Relaxed surfaces of Ti2NTe2 (I4/mmm)

Miller indices refer to the conventional cell with roughly a = 4.1 Å, c = 13.6 Å. A slab's termination, or an adsorbate's site, needn't be the most stable one. Unless it was free, the lattice is the bulk crystal's, which may come from another functional.

A (001) slab (2 N, 4 Te and 4 Ti atoms, net moment 1.6 μB), relaxed in r2SCAN+D4:
10
Lattice="4.0462 0 0 0 4.0462 0 0 0 25.5086" pbc="T T F"
Te 0 0 7.346
Ti 2.023 0 9.343
Ti 0 2.023 9.343
N 2.023 2.023 9.354
Te 0 0 11.335
Te 2.023 2.023 14.174
N 0 0 16.155
Ti 2.023 0 16.166
Ti 0 2.023 16.166
Te 2.023 2.023 18.163
